Relaxed surfaces of IrReAl3 (Cmcm)

Miller indices refer to the conventional cell with roughly a = 4.4 Å, b = 14.3 Å, c = 4.4 Å. A slab's termination, or an adsorbate's site, needn't be the most stable one. Unless it was free, the lattice is the bulk crystal's, which may come from another functional.

A (001) slab (12 Al, 4 Ir and 4 Re atoms), relaxed in RPBE:
20
Lattice="4.4804 0 0 -2.2402 7.1952 0 0 0 21.23" pbc="T T F"
Al 0 6.374 7.071
Al 0 0.712 7.161
Al 0 3.576 7.264
Re 2.24 5.04 7.331
Ir 2.24 2.199 7.418
Al 2.24 0.744 9.459
Re 0 2.013 9.477
Ir 0 5.174 9.529
Al 2.24 6.449 9.491
Al 2.24 3.622 9.594
Al 0 3.573 11.636
Al 0 0.746 11.739
Ir 2.24 2.021 11.701
Re 2.24 5.182 11.753
Al 0 6.451 11.771
Ir 0 4.996 13.812
Re 0 2.156 13.899
Al 2.24 3.619 13.966
Al 2.24 6.484 14.069
Al 2.24 0.821 14.159

A (001) slab with CO added as an adsorbate (24 Al, 1 C, 8 Ir, 1 O and 8 Re atoms), relaxed in RPBE with the first 20 atoms held:
42
Lattice="2.2402 7.1952 0 -8.9609 0 0 0 0 21.23" pbc="T T F"
Al -4.48 6.374 5.821
Al 0 6.374 5.821
Al -4.48 0.712 5.911
Al 0 0.712 5.911
Al -4.48 3.576 6.014
Al 0 3.576 6.014
Re -6.721 5.04 6.081
Re -2.24 5.04 6.081
Ir -6.721 2.199 6.168
Ir -2.24 2.199 6.168
Al -6.721 0.744 8.209
Al -2.24 0.744 8.209
Re -4.48 2.013 8.227
Re 0 2.013 8.227
Al -6.721 6.449 8.241
Al -2.24 6.449 8.241
Al -6.721 3.622 8.344
Al -2.24 3.622 8.344
Ir -4.48 5.174 8.279
Ir 0 5.174 8.279
Al -4.478 3.567 10.356
Al -0.002 3.607 10.405
Al 0.002 0.713 10.47
Al -4.49 0.752 10.49
Ir -6.751 2.029 10.482
Ir -2.219 2.017 10.477
Re -6.711 5.169 10.491
Re -2.251 5.176 10.507
Al -4.481 6.444 10.54
Al -0.002 6.453 10.501
Re -4.482 2.197 12.628
Ir -4.482 4.917 12.553
Ir -0.009 5.124 12.576
Al -6.801 3.623 12.728
Al -2.175 3.605 12.719
Re -0.008 2.1 12.755
Al -6.673 6.462 12.788
Al -2.298 6.488 12.82
Al -2.265 0.763 12.879
Al -6.708 0.873 12.945
C -0.124 2.138 14.685
O -0.179 2.155 15.855

A (001) slab (24 Al, 8 Ir and 8 Re atoms), relaxed in RPBE with the first 20 atoms held:
40
Lattice="2.2402 7.1952 0 -8.9609 0 0 0 0 21.23" pbc="T T F"
Al -4.48 6.374 5.821
Al 0 6.374 5.821
Al -4.48 0.712 5.911
Al 0 0.712 5.911
Al -4.48 3.576 6.014
Al 0 3.576 6.014
Re -6.721 5.04 6.081
Re -2.24 5.04 6.081
Ir -6.721 2.199 6.168
Ir -2.24 2.199 6.168
Al -6.721 0.744 8.209
Al -2.24 0.744 8.209
Re -4.48 2.013 8.227
Re 0 2.013 8.227
Al -6.721 6.449 8.241
Al -2.24 6.449 8.241
Al -6.721 3.622 8.344
Al -2.24 3.622 8.344
Ir -4.48 5.174 8.279
Ir 0 5.174 8.279
Al -4.474 3.575 10.383
Al 0.004 3.572 10.385
Al -4.477 0.746 10.489
Al 0.004 0.745 10.489
Ir -6.718 2.025 10.452
Ir -2.238 2.022 10.45
Re -6.717 5.181 10.504
Re -2.236 5.184 10.503
Al -4.476 6.451 10.517
Al 0.005 6.45 10.52
Re -4.483 2.155 12.646
Re -0.002 2.15 12.648
Ir -4.481 4.997 12.559
Ir -0.001 4.997 12.56
Al -6.723 3.618 12.723
Al -2.241 3.618 12.71
Al -6.725 6.483 12.815
Al -2.241 6.482 12.816
Al -6.723 0.815 12.907
Al -2.243 0.823 12.91
